Relaxed structures from a DFT study of HfCl4 adsorbed on bare Nb(110)

They can include metastable forms and reference structures, such as a clean host or a free molecule. Learned potentials proposed many of the starting structures, and made any amorphous part.

A slab (Cl4HfNb64), relaxed in r2SCAN+rVV10 with the first 32 atoms held:
69
Lattice="11.4108 0 0 -3.8036 10.7582 0 0 0 28" pbc="T T F"
Nb 0.951 1.345 5
Nb 3.804 1.345 5
Nb 6.656 1.345 5
Nb 9.509 1.345 5
Nb 0 4.034 5
Nb 2.853 4.034 5
Nb 5.705 4.034 5
Nb 8.558 4.034 5
Nb -0.951 6.724 5
Nb 1.902 6.724 5
Nb 4.755 6.724 5
Nb 7.607 6.724 5
Nb -1.902 9.413 5
Nb 0.951 9.413 5
Nb 3.804 9.413 5
Nb 6.656 9.413 5
Nb 0 0 7.329
Nb 2.853 0 7.329
Nb 5.705 0 7.329
Nb 8.558 0 7.329
Nb -0.951 2.689 7.329
Nb 1.902 2.689 7.329
Nb 4.755 2.689 7.329
Nb 7.607 2.689 7.329
Nb -1.902 5.379 7.329
Nb 0.951 5.379 7.329
Nb 3.804 5.379 7.329
Nb 6.656 5.379 7.329
Nb -2.853 8.069 7.329
Nb 0 8.069 7.329
Nb 2.853 8.069 7.329
Nb 5.705 8.069 7.329
Nb 0.903 1.371 9.635
Nb 3.831 1.409 9.598
Nb -1.929 9.35 9.598
Nb 0.998 9.387 9.636
Nb 6.661 1.348 9.694
Nb 9.493 1.347 9.668
Nb 0.004 4.048 9.689
Nb 2.834 4.038 9.689
Nb 5.693 4.029 9.67
Nb 8.573 4.047 9.655
Nb -0.932 6.719 9.689
Nb 1.898 6.71 9.689
Nb 4.74 6.711 9.655
Nb 7.619 6.729 9.669
Nb 3.819 9.411 9.668
Nb 6.652 9.41 9.694
Nb 2.852 0 11.508
Nb 7.596 2.731 11.847
Nb 5.717 8.027 11.847
Nb 8.558 0 11.921
Nb 10.431 2.707 11.887
Nb 3.824 5.3 11.882
Nb 0.951 5.379 11.947
Nb 6.656 5.379 11.879
Nb -1.922 5.458 11.882
Nb 2.881 8.052 11.887
Nb 11.362 0.039 11.973
Nb 4.683 2.617 12.039
Nb -2.781 8.141 12.038
Nb 1.951 10.719 11.973
Nb 1.833 2.681 12.117
Nb 0.069 8.077 12.116
Hf 2.852 0 14.071
Cl 5.127 1.169 14.283
Cl -3.227 9.589 14.282
Cl 1.863 2.209 14.664
Cl 0.038 8.55 14.663

A slab (Cl4HfNb64), relaxed in r2SCAN+rVV10 with the first 32 atoms held:
69
Lattice="11.4108 0 0 -3.8036 10.7582 0 0 0 28" pbc="T T F"
Nb 0.951 1.345 5
Nb 3.804 1.345 5
Nb 6.656 1.345 5
Nb 9.509 1.345 5
Nb 0 4.034 5
Nb 2.853 4.034 5
Nb 5.705 4.034 5
Nb 8.558 4.034 5
Nb -0.951 6.724 5
Nb 1.902 6.724 5
Nb 4.755 6.724 5
Nb 7.607 6.724 5
Nb -1.902 9.413 5
Nb 0.951 9.413 5
Nb 3.804 9.413 5
Nb 6.656 9.413 5
Nb 0 0 7.329
Nb 2.853 0 7.329
Nb 5.705 0 7.329
Nb 8.558 0 7.329
Nb -0.951 2.689 7.329
Nb 1.902 2.689 7.329
Nb 4.755 2.689 7.329
Nb 7.607 2.689 7.329
Nb -1.902 5.379 7.329
Nb 0.951 5.379 7.329
Nb 3.804 5.379 7.329
Nb 6.656 5.379 7.329
Nb -2.853 8.069 7.329
Nb 0 8.069 7.329
Nb 2.853 8.069 7.329
Nb 5.705 8.069 7.329
Nb 6.662 1.346 9.648
Nb 0.002 4.032 9.638
Nb 5.699 4.039 9.603
Nb 8.559 4.029 9.648
Nb -1.9 9.412 9.605
Nb 3.807 9.412 9.638
Nb 3.807 1.348 9.669
Nb 9.516 1.34 9.692
Nb 0.941 1.352 9.671
Nb 2.851 4.036 9.655
Nb -0.931 6.719 9.679
Nb 1.897 6.727 9.689
Nb 4.753 6.725 9.655
Nb 7.606 6.72 9.67
Nb 0.961 9.396 9.68
Nb 6.647 9.42 9.671
Nb 7.561 2.722 11.847
Nb 2.849 0.021 11.869
Nb 8.5 0.013 11.915
Nb 1.853 2.75 11.872
Nb 10.428 2.74 11.915
Nb -1.837 5.297 11.907
Nb 0.989 5.318 11.903
Nb 3.856 5.342 11.912
Nb 2.925 8.053 11.903
Nb 5.633 8.094 11.873
Nb 8.539 8.066 11.872
Nb 2.002 10.724 11.906
Nb 4.774 2.757 11.965
Nb 6.599 5.337 11.964
Nb 11.378 0.024 12.089
Nb 0.034 8.043 12.086
Cl 4.237 1.044 13.785
Cl 8.031 6.416 13.784
Hf -1.942 9.449 14.089
Cl 11.346 0.055 14.736
Cl -0.006 8.079 14.703

A slab (Cl4HfNb64), relaxed in rev-vdW-DF2 with the first 32 atoms held:
69
Lattice="11.4062 0 0 -3.8021 10.7539 0 0 0 27.9888" pbc="T T F"
Nb 0.951 1.345 4.998
Nb 3.803 1.345 4.998
Nb 6.653 1.345 4.998
Nb 9.505 1.345 4.998
Nb 0 4.032 4.998
Nb 2.852 4.032 4.998
Nb 5.703 4.032 4.998
Nb 8.555 4.032 4.998
Nb -0.951 6.721 4.998
Nb 1.901 6.721 4.998
Nb 4.753 6.721 4.998
Nb 7.604 6.721 4.998
Nb -1.901 9.409 4.998
Nb 0.951 9.409 4.998
Nb 3.803 9.409 4.998
Nb 6.653 9.409 4.998
Nb 0 0 7.326
Nb 2.852 0 7.326
Nb 5.703 0 7.326
Nb 8.555 0 7.326
Nb -0.951 2.688 7.326
Nb 1.901 2.688 7.326
Nb 4.753 2.688 7.326
Nb 7.604 2.688 7.326
Nb -1.901 5.377 7.326
Nb 0.951 5.377 7.326
Nb 3.803 5.377 7.326
Nb 6.653 5.377 7.326
Nb -2.852 8.066 7.326
Nb 0 8.066 7.326
Nb 2.852 8.066 7.326
Nb 5.703 8.066 7.326
Nb 0.924 1.333 9.639
Nb -0.029 4.029 9.636
Nb 2.881 4.037 9.636
Nb 1.927 6.733 9.639
Nb 3.807 9.407 9.641
Nb 6.648 9.413 9.641
Nb 3.833 1.329 9.69
Nb 6.653 1.36 9.667
Nb 9.495 1.361 9.671
Nb 5.715 4.029 9.688
Nb 8.542 4.036 9.687
Nb -0.982 6.736 9.69
Nb 4.763 6.704 9.671
Nb 7.604 6.705 9.667
Nb -1.896 9.408 9.669
Nb 0.945 9.412 9.668
Nb 1.881 2.689 11.786
Nb 0.968 5.378 11.785
Nb 8.583 0.013 11.873
Nb 11.347 0.041 11.864
Nb 7.609 2.707 11.919
Nb 6.647 5.359 11.919
Nb 2.908 8.025 11.864
Nb 5.673 8.054 11.873
Nb 8.501 8.103 11.882
Nb 1.953 10.716 11.882
Nb 4.822 2.638 11.973
Nb 9.434 5.427 11.973
Nb -0.051 8.129 11.969
Nb -0.9 10.691 11.969
Nb -0.89 2.685 12.118
Nb 3.739 5.382 12.117
Cl 3.068 1.869 13.979
Cl -0.224 6.202 13.976
Hf 1.424 4.035 14.167
Cl -0.678 2.847 14.718
Cl 3.525 5.225 14.719

A slab (Cl4HfNb64), relaxed in vdW-DF2 with the first 32 atoms held:
69
Lattice="11.7131 0 0 -3.9044 11.0433 0 0 0 28.742" pbc="T T F"
Nb 0.976 1.381 5.133
Nb 3.905 1.381 5.133
Nb 6.832 1.381 5.133
Nb 9.761 1.381 5.133
Nb 0 4.141 5.133
Nb 2.929 4.141 5.133
Nb 5.856 4.141 5.133
Nb 8.785 4.141 5.133
Nb -0.976 6.902 5.133
Nb 1.952 6.902 5.133
Nb 4.881 6.902 5.133
Nb 7.809 6.902 5.133
Nb -1.952 9.662 5.133
Nb 0.976 9.662 5.133
Nb 3.905 9.662 5.133
Nb 6.832 9.662 5.133
Nb 0 0 7.523
Nb 2.929 0 7.523
Nb 5.856 0 7.523
Nb 8.785 0 7.523
Nb -0.976 2.76 7.523
Nb 1.952 2.76 7.523
Nb 4.881 2.76 7.523
Nb 7.809 2.76 7.523
Nb -1.952 5.521 7.523
Nb 0.976 5.521 7.523
Nb 3.905 5.521 7.523
Nb 6.832 5.521 7.523
Nb -2.929 8.283 7.523
Nb 0 8.283 7.523
Nb 2.929 8.283 7.523
Nb 5.856 8.283 7.523
Nb 0.949 1.376 9.896
Nb 3.935 1.369 9.949
Nb 6.833 1.394 9.919
Nb 9.754 1.396 9.927
Nb -0.02 4.132 9.904
Nb 2.948 4.15 9.905
Nb -1.006 6.914 9.948
Nb 1.979 6.906 9.896
Nb 4.887 6.886 9.927
Nb 7.809 6.888 9.919
Nb -1.945 9.664 9.924
Nb 0.969 9.661 9.924
Nb 3.911 9.66 9.893
Nb 6.825 9.666 9.893
Nb 5.866 4.135 9.951
Nb 8.776 4.147 9.95
Nb 1.931 2.77 12.12
Nb 0.997 5.511 12.12
Nb 8.82 0.009 12.182
Nb 11.649 0.041 12.161
Nb 7.809 2.77 12.218
Nb 6.832 5.513 12.218
Nb 2.992 8.242 12.161
Nb 5.821 8.274 12.182
Nb 8.735 8.315 12.189
Nb 2.001 11.011 12.189
Nb 4.971 2.7 12.266
Nb 9.67 5.582 12.266
Nb -0.064 8.359 12.261
Nb -0.912 10.966 12.261
Nb -0.905 2.732 12.441
Nb 3.833 5.551 12.441
Cl 3.045 1.969 14.509
Cl -0.119 6.317 14.505
Hf 1.464 4.142 14.605
Cl -0.662 2.876 15.138
Cl 3.587 5.412 15.14

A slab (Cl4HfNb64), relaxed in rev-vdW-DF2 with the first 32 atoms held:
69
Lattice="11.4062 0 0 -3.8021 10.7539 0 0 0 27.9888" pbc="T T F"
Nb 0.951 1.345 4.998
Nb 3.803 1.345 4.998
Nb 6.653 1.345 4.998
Nb 9.505 1.345 4.998
Nb 0 4.032 4.998
Nb 2.852 4.032 4.998
Nb 5.703 4.032 4.998
Nb 8.555 4.032 4.998
Nb -0.951 6.721 4.998
Nb 1.901 6.721 4.998
Nb 4.753 6.721 4.998
Nb 7.604 6.721 4.998
Nb -1.901 9.409 4.998
Nb 0.951 9.409 4.998
Nb 3.803 9.409 4.998
Nb 6.653 9.409 4.998
Nb 0 0 7.326
Nb 2.852 0 7.326
Nb 5.703 0 7.326
Nb 8.555 0 7.326
Nb -0.951 2.688 7.326
Nb 1.901 2.688 7.326
Nb 4.753 2.688 7.326
Nb 7.604 2.688 7.326
Nb -1.901 5.377 7.326
Nb 0.951 5.377 7.326
Nb 3.803 5.377 7.326
Nb 6.653 5.377 7.326
Nb -2.852 8.066 7.326
Nb 0 8.066 7.326
Nb 2.852 8.066 7.326
Nb 5.703 8.066 7.326
Nb 0.944 1.333 9.609
Nb 6.658 1.324 9.636
Nb 9.51 1.36 9.643
Nb -0.945 6.733 9.625
Nb -1.907 9.407 9.63
Nb 3.807 1.349 9.65
Nb 0.002 4.032 9.676
Nb 2.856 4.039 9.697
Nb 5.72 4.034 9.708
Nb 8.559 4.029 9.703
Nb 1.875 6.719 9.668
Nb 4.742 6.738 9.655
Nb 7.619 6.702 9.668
Nb 0.947 9.407 9.673
Nb 3.781 9.414 9.681
Nb 6.655 9.399 9.668
Nb 0.038 0.01 11.898
Nb 2.81 0.007 11.859
Nb 5.661 0.049 11.895
Nb 8.56 0.052 11.92
Nb -0.888 2.627 11.905
Nb 1.845 2.619 11.942
Nb 4.815 2.612 11.93
Nb 0.854 5.437 11.922
Nb -2.84 8.046 11.91
Nb -0.061 8.076 11.906
Nb 5.759 8.086 11.865
Nb 7.614 2.6 11.958
Nb -1.822 5.409 11.953
Nb 3.765 5.382 11.988
Nb 6.629 5.424 11.997
Nb 2.769 8.056 11.986
Cl 3.248 3.619 13.791
Cl 8.241 4.25 13.788
Cl 4.251 9.099 13.925
Hf 4.947 6.657 14.183
Cl 5.505 5.337 16.049

A slab (Cl4HfNb64), relaxed in vdW-DF2 with the first 32 atoms held:
69
Lattice="11.7131 0 0 -3.9044 11.0433 0 0 0 28.742" pbc="T T F"
Nb 0.976 1.381 5.133
Nb 3.905 1.381 5.133
Nb 6.832 1.381 5.133
Nb 9.761 1.381 5.133
Nb 0 4.141 5.133
Nb 2.929 4.141 5.133
Nb 5.856 4.141 5.133
Nb 8.785 4.141 5.133
Nb -0.976 6.902 5.133
Nb 1.952 6.902 5.133
Nb 4.881 6.902 5.133
Nb 7.809 6.902 5.133
Nb -1.952 9.662 5.133
Nb 0.976 9.662 5.133
Nb 3.905 9.662 5.133
Nb 6.832 9.662 5.133
Nb 0 0 7.523
Nb 2.929 0 7.523
Nb 5.856 0 7.523
Nb 8.785 0 7.523
Nb -0.976 2.76 7.523
Nb 1.952 2.76 7.523
Nb 4.881 2.76 7.523
Nb 7.809 2.76 7.523
Nb -1.952 5.521 7.523
Nb 0.976 5.521 7.523
Nb 3.905 5.521 7.523
Nb 6.832 5.521 7.523
Nb -2.929 8.283 7.523
Nb 0 8.283 7.523
Nb 2.929 8.283 7.523
Nb 5.856 8.283 7.523
Nb 0.971 1.367 9.862
Nb 3.91 1.384 9.903
Nb 6.839 1.362 9.891
Nb 9.762 1.395 9.9
Nb 0.001 4.14 9.931
Nb -0.972 6.913 9.88
Nb 1.932 6.895 9.926
Nb 4.865 6.92 9.922
Nb 7.813 6.887 9.926
Nb -1.957 9.657 9.881
Nb 0.977 9.658 9.927
Nb 3.885 9.664 9.941
Nb 6.833 9.653 9.918
Nb 2.932 4.143 9.955
Nb 5.868 4.147 9.973
Nb 8.784 4.14 9.964
Nb 0.039 0.013 12.2
Nb 5.82 0.055 12.194
Nb 8.791 0.065 12.221
Nb -0.901 2.692 12.196
Nb 4.957 2.672 12.231
Nb 0.868 5.588 12.213
Nb -2.919 8.268 12.204
Nb -0.053 8.283 12.21
Nb 5.911 8.3 12.178
Nb -1.014 11.039 12.152
Nb 1.889 2.681 12.251
Nb 7.808 2.672 12.273
Nb 3.87 5.542 12.344
Nb -1.882 5.566 12.266
Nb 6.769 5.61 12.319
Nb 2.84 8.257 12.302
Cl 3.329 3.66 14.176
Cl 8.449 4.374 14.171
Cl 4.328 9.333 14.409
Hf 5.083 6.858 14.595
Cl 5.605 5.462 16.466
